Relaxed structures: R-3m B13C2(0001) on P-6m2 NbN(10-10)

3 cells of B13C2(0001) on 10 of NbN(10-10), with [11-20] along [0001]; the film is strained by +1.8% and +0.5% in the plane and −0.3% along its normal. The learned potential PET-MAD placed the film on the substrate, for up to three pairs of terminations. DFT then relaxed up to 6 Å on each side of the interface, with the rest of the substrate held and the rest of the film rigid, and the same atoms of each slab alone.

The interface (117 B, 18 C, 50 N and 50 Nb atoms), relaxed in r2SCAN+rVV10:
235
Lattice="-5.7455 0 0 -2.8728 -14.7403 0 0 0 38.4" pbc="T T F"
Nb -5.746 -11.794 7.631
Nb -2.873 -11.794 7.631
Nb -5.746 -8.846 7.631
Nb -2.873 -8.846 7.631
Nb -5.746 -5.898 7.631
Nb -2.873 -5.898 7.631
Nb -5.746 -2.95 7.631
Nb -2.873 -2.95 7.631
Nb -2.873 -0.002 7.631
Nb 0 -0.002 7.631
N -7.184 -13.269 8.473
N -4.311 -13.269 8.473
N -7.184 -10.322 8.473
N -4.311 -10.322 8.473
N -4.311 -7.373 8.473
N -1.439 -7.373 8.473
N -4.311 -4.425 8.473
N -1.439 -4.425 8.473
N -4.311 -1.477 8.473
N -1.439 -1.477 8.473
Nb -5.747 -13.267 10.157
Nb -2.874 -13.267 10.157
Nb -5.747 -10.319 10.157
Nb -2.874 -10.319 10.157
Nb -5.747 -7.371 10.157
Nb -2.874 -7.371 10.157
Nb -5.747 -4.423 10.157
Nb -2.874 -4.423 10.157
Nb -5.747 -1.475 10.157
Nb -2.874 -1.475 10.157
N -7.185 -11.793 11.018
N -4.312 -11.793 11.018
N -7.185 -8.845 11.018
N -4.312 -8.845 11.018
N -4.312 -5.897 11.018
N -1.439 -5.897 11.018
N -4.312 -2.949 11.018
N -1.439 -2.949 11.018
N -4.312 -0.001 11.018
N -1.439 -0.001 11.018
Nb -5.745 -11.792 12.722
Nb -2.873 -11.792 12.722
Nb -5.746 -8.844 12.722
Nb -2.873 -8.844 12.722
Nb -5.745 -5.896 12.722
Nb -2.873 -5.896 12.722
Nb -5.745 -2.948 12.722
Nb -2.873 -2.948 12.722
Nb -2.873 0 12.722
Nb 0 0 12.722
N -7.182 -13.266 13.573
N -4.309 -13.266 13.573
N -7.182 -10.318 13.573
N -4.309 -10.318 13.573
N -4.309 -7.37 13.573
N -1.436 -7.37 13.573
N -4.309 -4.422 13.573
N -1.436 -4.422 13.573
N -4.309 -1.474 13.573
N -1.436 -1.474 13.573
Nb -2.877 -7.364 15.232
Nb -2.87 -4.408 15.241
Nb -2.872 -13.258 15.294
Nb -5.746 -13.25 15.287
Nb -5.751 -10.328 15.302
Nb -2.879 -10.348 15.289
Nb -5.752 -7.359 15.274
Nb -5.744 -4.418 15.273
Nb -5.74 -1.474 15.265
Nb -2.867 -1.474 15.256
N -4.3 -14.722 16.095
N -7.174 -8.844 16.124
N -4.33 -8.843 16.095
N -4.321 -5.883 16.092
N -1.442 -5.884 16.096
N -4.307 -2.953 16.138
N -1.415 -2.958 16.107
N -4.297 -0.002 16.11
N -7.176 -11.798 16.233
N -4.33 -11.799 16.187
Nb -2.902 -8.818 17.702
Nb -2.898 -5.812 17.693
Nb -8.616 -14.738 17.785
Nb -5.753 -8.737 17.829
Nb -5.709 -2.959 17.824
Nb -2.847 -2.961 17.8
Nb -2.866 -0.014 17.764
Nb -5.741 -11.79 17.923
Nb -5.771 -5.879 17.896
Nb -2.902 -11.831 17.985
N -1.398 -1.5 18.36
N -4.163 -7.32 18.505
N -4.344 -10.132 18.588
N -1.671 -7.307 18.55
N -1.467 -4.361 18.599
N -4.128 -1.531 18.597
N -7.199 -13.448 18.711
N -4.331 -4.383 18.671
N -4.391 -13.373 18.774
N -7.16 -10.062 18.768
B -2.951 -7.215 19.463
B -0.992 -1.148 19.681
B -7.092 -11.212 19.775
B -3.566 -1.108 19.939
B -3.91 -9.787 20.041
B -6.817 -14.11 20.054
B -4.901 -14.111 20.055
B -4.937 -4.563 20.092
B -1.038 -4.559 20.067
B -2.159 -9.613 20.198
B -5.883 -6.036 20.278
B -2.961 -11.19 20.373
C -5.964 -11.601 20.824
C -5.99 -1.723 20.846
C -3.022 -6.649 20.855
B -3.051 -8.287 21.138
B -5.922 -3.314 21.106
B -5.954 -13.135 21.191
B -4.561 -10.898 21.218
B -4.406 -5.903 21.215
B -1.645 -5.89 21.192
B -4.672 -0.888 21.215
B -1.616 -0.928 21.264
B -7.31 -10.848 21.426
B -4.545 -9.15 21.668
B -1.658 -4.166 21.735
B -3.147 -1.761 21.67
B -7.427 -13.97 21.795
B -4.501 -13.975 21.823
B -7.331 -9.101 21.792
B -5.914 -6.726 21.822
B -4.439 -4.172 21.772
B -3.109 -11.669 21.978
C -5.915 -8.351 22.044
C -3.055 -3.352 22.023
C -3.087 -13.257 22.103
B -5.98 -13.753 22.85
B -3.089 -8.866 22.841
B -5.931 -3.969 22.803
B -4.034 -0.613 22.825
B -2.207 -0.61 22.843
B -4.043 -10.47 22.871
B -5.005 -5.53 22.861
B -1.114 -5.531 22.851
B -2.193 -10.442 22.971
B -3.081 -13.281 23.538
B -5.912 -8.316 23.511
B -3.066 -3.345 23.496
B -5.966 -12.599 24.14
B -3.097 -7.678 24.123
B -3.995 -6.104 24.147
B -2.17 -6.104 24.137
B -5.96 -2.762 24.118
B -5.054 -1.198 24.126
B -1.147 -1.207 24.123
B -6.875 -11.017 24.178
B -5.066 -11.013 24.156
C -3.093 -13.175 24.939
C -5.965 -8.261 24.939
C -3.093 -3.348 24.939
B -7.436 -12.392 25.208
B -4.495 -12.395 25.209
B -5.965 -9.857 25.209
B -4.563 -7.478 25.208
B -1.623 -7.481 25.209
B -3.092 -4.943 25.209
B -4.495 -2.568 25.209
B -1.69 -2.565 25.208
B -0.22 -0.03 25.209
B -5.965 -13.239 25.811
B -7.435 -10.701 25.813
B -4.495 -10.701 25.814
B -3.092 -8.325 25.811
B -4.562 -5.787 25.813
B -1.622 -5.788 25.814
B -5.965 -3.412 25.811
B -4.495 -0.875 25.814
B -1.69 -0.874 25.813
C -3.092 -9.92 26.083
C -5.965 -5.007 26.083
C -3.092 -0.093 26.083
B -6.886 -12.076 26.889
B -5.043 -12.075 26.891
B -5.965 -10.489 26.887
B -4.013 -7.162 26.889
B -2.171 -7.161 26.891
B -3.092 -5.575 26.887
B -5.043 -2.248 26.891
B -1.14 -2.249 26.889
B -0.22 -0.662 26.887
B -3.093 -9.877 27.498
B -5.965 -4.963 27.498
B -3.093 -0.05 27.498
B -3.092 -14.242 28.198
B -7.912 -12.647 28.194
B -4.019 -12.646 28.194
B -5.964 -9.329 28.198
B -6.892 -7.732 28.194
B -5.039 -7.733 28.194
B -3.092 -4.415 28.198
B -4.019 -2.819 28.194
B -2.166 -2.82 28.194
C -3.091 -9.882 28.94
C -5.964 -4.969 28.94
C -3.091 -0.055 28.94
B -3.094 -11.453 29.237
B -5.967 -6.54 29.237
B -3.094 -1.626 29.237
B -7.337 -14.032 29.253
B -4.593 -14.029 29.252
B -7.466 -9.116 29.252
B -4.464 -9.119 29.253
B -4.593 -4.202 29.252
B -1.591 -4.205 29.253
B -7.32 -12.309 29.884
B -4.608 -12.308 29.88
B -5.964 -9.999 29.886
B -4.447 -7.395 29.884
B -1.736 -7.394 29.88
B -3.091 -5.086 29.886
B -4.608 -2.481 29.88
B -1.574 -2.482 29.884
B -0.219 -0.172 29.886
C -5.966 -11.545 29.997
C -3.093 -6.632 29.997
C -5.966 -1.718 29.997
B -8.022 -13.642 30.784
B -3.907 -13.641 30.782
B -3.091 -12.231 30.77
B -6.78 -8.727 30.782
B -5.149 -8.728 30.784
B -5.964 -7.318 30.77
B -3.907 -3.814 30.782
B -2.276 -3.815 30.784
B -3.091 -2.404 30.77

The strained slab of R-3m B13C2(0001) alone (117 B and 18 C atoms), relaxed in r2SCAN+rVV10:
135
Lattice="-5.7455 0 0 -2.8728 -14.7403 0 0 0 25.6" pbc="T T F"
B -5.992 -12.722 7.253
B -3.119 -7.808 7.253
B -5.992 -2.895 7.253
B -6.859 -14.148 7.715
B -5.125 -14.148 7.715
B -3.986 -9.235 7.714
B -2.252 -9.235 7.714
B -5.125 -4.321 7.715
B -1.113 -4.321 7.715
B -3.119 -10.657 7.797
B -5.992 -5.744 7.797
B -3.119 -0.83 7.797
C -5.992 -11.531 8.218
C -3.119 -6.617 8.218
C -5.992 -1.704 8.218
B -7.329 -10.696 8.587
B -4.655 -10.696 8.587
B -4.456 -5.783 8.587
B -1.782 -5.783 8.587
B -4.655 -0.87 8.587
B -1.583 -0.869 8.587
B -5.992 -13.064 8.928
B -3.119 -8.15 8.928
B -5.992 -3.237 8.928
B -3.119 -11.554 9.244
B -5.992 -6.641 9.244
B -3.119 -1.727 9.244
B -7.511 -13.953 9.365
B -4.473 -13.953 9.365
B -7.346 -9.039 9.364
B -4.638 -9.039 9.364
B -4.473 -4.126 9.365
B -1.765 -4.126 9.365
C -3.119 -13.116 9.614
C -5.992 -8.203 9.614
C -3.119 -3.289 9.614
B -5.992 -13.788 10.447
B -4.058 -10.423 10.353
B -2.18 -10.423 10.352
B -3.119 -8.874 10.447
B -5.053 -5.509 10.352
B -1.185 -5.51 10.353
B -5.992 -3.961 10.447
B -4.058 -0.596 10.353
B -2.18 -0.596 10.352
B -3.119 -13.113 11.064
B -5.992 -8.199 11.064
B -3.119 -3.286 11.064
B -5.992 -12.592 11.704
B -6.897 -11.019 11.671
B -5.086 -11.019 11.672
B -3.119 -7.679 11.704
B -4.025 -6.105 11.671
B -2.213 -6.106 11.672
B -5.992 -2.765 11.704
B -5.086 -1.192 11.672
B -1.152 -1.192 11.671
C -3.119 -13.163 12.484
C -5.992 -8.25 12.484
C -3.119 -3.336 12.484
B -7.463 -12.38 12.753
B -4.522 -12.383 12.754
B -5.992 -9.845 12.753
B -4.59 -7.467 12.753
B -1.649 -7.469 12.754
B -3.119 -4.932 12.753
B -4.522 -2.556 12.754
B -1.717 -2.553 12.753
B -0.246 -0.018 12.753
B -5.991 -13.227 13.356
B -7.462 -10.689 13.358
B -4.522 -10.69 13.359
B -3.119 -8.314 13.356
B -4.589 -5.776 13.358
B -1.649 -5.776 13.359
B -5.991 -3.401 13.356
B -4.522 -0.863 13.359
B -1.716 -0.862 13.358
C -3.118 -9.909 13.628
C -5.991 -4.995 13.628
C -3.118 -0.082 13.628
B -6.912 -12.064 14.434
B -5.07 -12.063 14.435
B -5.992 -10.477 14.432
B -4.04 -7.151 14.434
B -2.197 -7.149 14.435
B -3.119 -5.563 14.432
B -5.07 -2.236 14.435
B -1.167 -2.237 14.434
B -0.246 -0.65 14.432
B -3.119 -9.865 15.043
B -5.992 -4.952 15.043
B -3.119 -0.038 15.043
B -3.118 -14.231 15.743
B -7.938 -12.635 15.739
B -4.045 -12.634 15.739
B -5.991 -9.317 15.743
B -6.918 -7.72 15.739
B -5.066 -7.722 15.739
B -3.118 -4.404 15.743
B -4.045 -2.807 15.739
B -2.193 -2.808 15.739
C -3.118 -9.871 16.484
C -5.991 -4.957 16.484
C -3.118 -0.044 16.484
B -7.363 -14.021 16.798
B -4.62 -14.018 16.796
B -3.12 -11.442 16.782
B -7.493 -9.104 16.796
B -4.49 -9.107 16.798
B -5.993 -6.528 16.782
B -4.62 -4.191 16.796
B -1.618 -4.194 16.798
B -3.12 -1.615 16.782
B -7.346 -12.297 17.428
B -4.635 -12.296 17.425
B -5.991 -9.988 17.431
B -4.474 -7.384 17.428
B -1.762 -7.383 17.425
B -3.118 -5.074 17.431
B -4.635 -2.47 17.425
B -1.601 -2.47 17.428
B -0.245 -0.161 17.431
C -5.992 -11.534 17.542
C -3.12 -6.62 17.542
C -5.992 -1.707 17.542
B -8.048 -13.63 18.329
B -3.933 -13.629 18.327
B -3.118 -12.219 18.315
B -6.806 -8.716 18.327
B -5.176 -8.717 18.329
B -5.991 -7.306 18.315
B -3.933 -3.802 18.327
B -2.303 -3.803 18.329
B -3.118 -2.393 18.315

The interface (117 B, 18 C, 50 N and 50 Nb atoms), relaxed in r2SCAN+rVV10:
235
Lattice="-5.7455 0 0 -2.8728 -14.7403 0 0 0 38.4" pbc="T T F"
Nb -5.746 -11.794 7.45
Nb -2.873 -11.794 7.45
Nb -5.746 -8.846 7.45
Nb -2.873 -8.846 7.45
Nb -5.746 -5.898 7.45
Nb -2.873 -5.898 7.45
Nb -5.746 -2.95 7.45
Nb -2.873 -2.95 7.45
Nb -2.873 -0.002 7.45
Nb 0 -0.002 7.45
N -7.184 -13.269 8.293
N -4.311 -13.269 8.293
N -7.184 -10.322 8.293
N -4.311 -10.322 8.293
N -4.311 -7.373 8.293
N -1.439 -7.373 8.293
N -4.311 -4.425 8.293
N -1.439 -4.425 8.293
N -4.311 -1.477 8.293
N -1.439 -1.477 8.293
Nb -5.747 -13.267 9.977
Nb -2.874 -13.267 9.977
Nb -5.747 -10.319 9.977
Nb -2.874 -10.319 9.977
Nb -5.747 -7.371 9.977
Nb -2.874 -7.371 9.977
Nb -5.747 -4.423 9.977
Nb -2.874 -4.423 9.977
Nb -5.747 -1.475 9.977
Nb -2.874 -1.475 9.977
N -7.185 -11.793 10.838
N -4.312 -11.793 10.838
N -7.185 -8.845 10.838
N -4.312 -8.845 10.838
N -4.312 -5.897 10.838
N -1.439 -5.897 10.838
N -4.312 -2.949 10.838
N -1.439 -2.949 10.838
N -4.312 -0.001 10.838
N -1.439 -0.001 10.838
Nb -5.745 -11.792 12.541
Nb -2.873 -11.792 12.541
Nb -5.746 -8.844 12.541
Nb -2.873 -8.844 12.541
Nb -5.745 -5.896 12.541
Nb -2.873 -5.896 12.541
Nb -5.745 -2.948 12.541
Nb -2.873 -2.948 12.541
Nb -2.873 0 12.541
Nb 0 0 12.541
N -7.182 -13.266 13.392
N -4.309 -13.266 13.392
N -7.182 -10.318 13.392
N -4.309 -10.318 13.392
N -4.309 -7.37 13.392
N -1.436 -7.37 13.392
N -4.309 -4.422 13.392
N -1.436 -4.422 13.392
N -4.309 -1.474 13.392
N -1.436 -1.474 13.392
Nb -5.745 -13.276 15.058
Nb -2.872 -13.273 15.076
Nb -5.733 -10.295 15.117
Nb -2.863 -10.309 15.123
Nb -5.738 -7.383 15.134
Nb -2.867 -7.383 15.122
Nb -5.752 -4.423 15.066
Nb -2.88 -4.421 15.077
Nb -5.756 -1.47 15.06
Nb -2.885 -1.479 15.071
N -7.182 -11.781 15.92
N -4.286 -11.792 15.932
N -1.442 -5.896 15.917
N -4.317 -2.944 15.924
N -1.468 -2.933 15.901
N -4.323 -0.021 15.887
N -1.445 -0.011 15.935
N -7.14 -8.852 16.04
N -4.307 -8.841 16.044
N -4.313 -5.88 15.967
Nb -2.88 -14.726 17.613
Nb -5.731 -11.847 17.561
Nb -2.825 -11.842 17.633
Nb -5.768 -5.797 17.639
Nb -2.859 -5.835 17.621
Nb -2.881 -2.962 17.628
Nb -5.797 -2.905 17.553
Nb -2.916 -0.012 17.588
Nb -2.811 -8.87 17.768
Nb -5.682 -8.842 17.824
N -7.215 -13.345 18.129
N -1.471 -4.382 18.191
N -4.467 -13.347 18.344
N -7.124 -7.209 18.331
N -4.261 -1.453 18.318
N -4.264 -7.184 18.449
N -1.39 -1.483 18.447
N -4.218 -10.482 18.495
N -4.535 -4.267 18.502
N -7.042 -10.543 18.569
B -5.094 -12.966 19.701
B -6.43 -11.262 19.82
B -4.549 -11.171 19.806
B -3.597 -6.928 19.833
B -1.781 -6.913 19.792
B -5.139 -3.529 19.779
B -4.552 -1.762 19.751
B -0.726 -1.782 19.762
B -2.665 -8.392 20.018
C -8.233 -13.669 20.654
B -2.606 -5.517 20.743
C -2.51 -3.932 20.67
B -6.869 -12.886 20.761
C -5.495 -8.785 20.769
B -1.142 -3.184 20.826
B -3.848 -3.094 20.846
B -5.431 -0.534 20.761
B -3.829 -12.839 20.863
B -6.881 -8.092 20.91
B -5.464 -10.303 20.961
B -4.113 -8.101 20.999
B -5.366 -13.721 21.322
B -6.869 -6.353 21.376
B -4.072 -6.359 21.442
B -5.395 -3.989 21.426
B -3.932 -1.385 21.405
B -1.151 -1.432 21.429
B -6.906 -11.238 21.484
B -3.956 -11.175 21.499
B -2.586 -8.904 21.607
C -5.468 -5.582 21.724
C -2.529 -0.584 21.687
C -2.546 -10.487 21.792
B -6.345 -12.631 22.465
B -4.469 -12.595 22.503
B -2.581 -6.086 22.48
B -4.463 -2.775 22.502
B -0.597 -2.802 22.486
B -5.412 -1.172 22.48
B -5.425 -11.024 22.573
B -3.495 -7.689 22.599
B -1.639 -7.689 22.567
B -2.549 -10.491 23.218
B -5.461 -5.567 23.187
B -2.542 -0.568 23.172
B -7.369 -13.197 23.797
B -3.461 -13.182 23.806
B -5.429 -9.853 23.837
B -6.338 -8.257 23.831
B -4.516 -8.266 23.848
B -2.553 -4.928 23.799
B -1.622 -3.355 23.809
B -3.458 -3.345 23.811
B -5.424 -0.027 23.802
C -2.549 -10.417 24.618
C -5.421 -5.503 24.618
C -2.549 -0.59 24.618
B -6.824 -14.55 24.887
B -4.019 -14.547 24.886
B -2.549 -12.012 24.887
B -6.892 -9.634 24.886
B -3.951 -9.637 24.887
B -5.421 -7.099 24.887
B -4.019 -4.721 24.886
B -1.079 -4.723 24.887
B -2.549 -2.185 24.887
B -6.824 -12.857 25.493
B -4.019 -12.856 25.491
B -5.421 -10.481 25.49
B -6.891 -7.943 25.491
B -3.951 -7.944 25.493
B -2.548 -5.568 25.49
B -4.019 -3.029 25.491
B -1.079 -3.03 25.493
B -5.421 -0.654 25.49
C -5.421 -12.076 25.762
C -2.548 -7.162 25.762
C -5.421 -2.249 25.762
B -7.378 -14.219 26.556
B -3.464 -14.224 26.553
B -2.549 -12.671 26.553
B -6.337 -9.31 26.553
B -4.505 -9.305 26.556
B -5.421 -7.758 26.553
B -3.464 -4.397 26.553
B -1.632 -4.392 26.556
B -2.549 -2.844 26.553
B -5.421 -12.153 27.181
B -2.548 -7.24 27.181
B -5.421 -2.326 27.181
B -2.547 -11.461 27.788
B -5.42 -6.547 27.788
B -2.547 -1.634 27.788
B -7.346 -9.921 27.892
B -3.496 -9.92 27.893
B -6.369 -5.006 27.893
B -4.473 -5.008 27.892
B -3.496 -0.093 27.893
B -1.6 -0.094 27.892
C -5.42 -12.162 28.622
C -2.548 -7.248 28.622
C -5.42 -2.335 28.622
B -6.772 -11.318 28.863
B -4.069 -11.319 28.86
B -6.942 -6.406 28.86
B -3.899 -6.405 28.863
B -4.069 -1.493 28.86
B -1.026 -1.491 28.863
B -5.423 -13.723 29.002
B -2.55 -8.81 29.002
B -5.423 -3.897 29.002
B -2.546 -12.226 29.269
B -5.419 -7.312 29.269
B -2.546 -2.399 29.269
B -6.959 -14.592 29.641
B -3.882 -14.591 29.643
B -6.755 -9.678 29.643
B -4.086 -9.679 29.641
B -3.882 -4.764 29.643
B -1.213 -4.765 29.641
C -8.293 -13.727 29.986
C -5.42 -8.813 29.986
C -2.547 -3.9 29.986
B -5.418 -14.629 30.448
B -2.546 -9.716 30.448
B -5.418 -4.802 30.448
B -7.433 -11.145 30.515
B -3.408 -11.146 30.511
B -6.281 -6.233 30.511
B -4.56 -6.231 30.515
B -3.408 -1.319 30.511
B -1.688 -1.318 30.515
B -2.547 -12.538 30.971
B -5.42 -7.624 30.971
B -2.547 -2.711 30.971

The strained slab of R-3m B13C2(0001) alone (117 B and 18 C atoms), relaxed in r2SCAN+rVV10:
135
Lattice="-5.7455 0 0 -2.8728 -14.7403 0 0 0 25.6" pbc="T T F"
B -5.452 -12.991 7.259
B -6.258 -11.596 7.259
B -4.647 -11.596 7.259
B -2.58 -8.078 7.259
B -3.385 -6.683 7.259
B -1.774 -6.683 7.259
B -5.452 -3.164 7.259
B -4.647 -1.769 7.259
B -0.512 -1.77 7.259
C -8.325 -13.691 8.027
C -5.452 -8.777 8.027
C -2.58 -3.864 8.027
B -6.961 -12.925 8.156
B -3.944 -12.924 8.156
B -5.452 -10.332 8.157
B -6.816 -8.011 8.156
B -4.088 -8.011 8.156
B -2.58 -5.419 8.157
B -3.943 -3.097 8.156
B -1.216 -3.098 8.156
B -5.452 -0.505 8.157
B -5.452 -13.784 8.796
B -6.955 -11.203 8.794
B -3.95 -11.203 8.793
B -2.579 -8.87 8.796
B -6.823 -6.289 8.793
B -4.082 -6.289 8.794
B -5.452 -3.957 8.796
B -3.95 -1.376 8.793
B -1.209 -1.376 8.794
C -2.58 -10.435 9.102
C -5.452 -5.522 9.102
C -2.58 -0.609 9.102
B -6.39 -12.599 9.852
B -4.514 -12.598 9.851
B -5.452 -10.986 9.85
B -3.517 -7.685 9.852
B -1.642 -7.685 9.851
B -2.58 -6.072 9.85
B -4.514 -2.772 9.851
B -0.644 -2.772 9.852
B -5.452 -1.159 9.85
B -2.58 -10.425 10.554
B -5.453 -5.512 10.554
B -2.58 -0.598 10.554
B -7.407 -13.167 11.165
B -3.497 -13.166 11.165
B -5.452 -9.837 11.169
B -6.37 -8.253 11.165
B -4.534 -8.253 11.165
B -2.58 -4.924 11.169
B -3.497 -3.339 11.165
B -1.661 -3.34 11.165
B -5.452 -0.01 11.169
C -2.58 -10.405 11.972
C -5.453 -5.491 11.972
C -2.58 -0.578 11.972
B -6.856 -14.538 12.241
B -4.051 -14.535 12.24
B -2.58 -12 12.241
B -6.923 -9.622 12.24
B -3.983 -9.624 12.241
B -5.452 -7.087 12.241
B -4.051 -4.708 12.24
B -1.11 -4.711 12.241
B -2.58 -2.173 12.241
B -6.855 -12.845 12.847
B -4.05 -12.844 12.845
B -5.452 -10.469 12.844
B -6.923 -7.931 12.845
B -3.983 -7.931 12.847
B -2.579 -5.556 12.844
B -4.05 -3.017 12.845
B -1.11 -3.018 12.847
B -5.452 -0.642 12.844
C -5.452 -12.063 13.116
C -2.579 -7.15 13.116
C -5.452 -2.237 13.116
B -7.409 -14.207 13.91
B -3.495 -14.212 13.907
B -2.58 -12.659 13.907
B -6.368 -9.298 13.907
B -4.537 -9.293 13.91
B -5.453 -7.746 13.907
B -3.495 -4.385 13.907
B -1.664 -4.38 13.91
B -2.58 -2.832 13.907
B -5.452 -12.141 14.535
B -2.58 -7.228 14.535
B -5.452 -2.314 14.535
B -2.578 -11.449 15.142
B -5.451 -6.535 15.142
B -2.578 -1.622 15.142
B -7.377 -9.909 15.246
B -3.527 -9.908 15.247
B -6.4 -4.994 15.247
B -4.504 -4.996 15.246
B -3.527 -0.081 15.247
B -1.631 -0.082 15.246
C -5.452 -12.15 15.976
C -2.579 -7.236 15.976
C -5.452 -2.323 15.976
B -6.803 -11.306 16.216
B -4.101 -11.307 16.214
B -6.973 -6.394 16.214
B -3.93 -6.393 16.216
B -4.101 -1.481 16.214
B -1.058 -1.479 16.216
B -5.454 -13.711 16.356
B -2.581 -8.798 16.356
B -5.454 -3.884 16.356
B -2.578 -12.214 16.623
B -5.45 -7.3 16.623
B -2.578 -2.387 16.623
B -6.99 -14.58 16.995
B -3.913 -14.579 16.996
B -6.786 -9.666 16.996
B -4.117 -9.667 16.995
B -3.913 -4.752 16.996
B -1.245 -4.753 16.995
C -8.324 -13.715 17.34
C -5.451 -8.801 17.34
C -2.579 -3.888 17.34
B -5.45 -14.617 17.802
B -2.577 -9.703 17.802
B -5.45 -4.79 17.802
B -7.464 -11.132 17.869
B -3.44 -11.134 17.864
B -6.312 -6.221 17.864
B -4.591 -6.219 17.869
B -3.44 -1.307 17.864
B -1.719 -1.306 17.869
B -2.578 -12.526 18.325
B -5.451 -7.612 18.325
B -2.578 -2.699 18.325
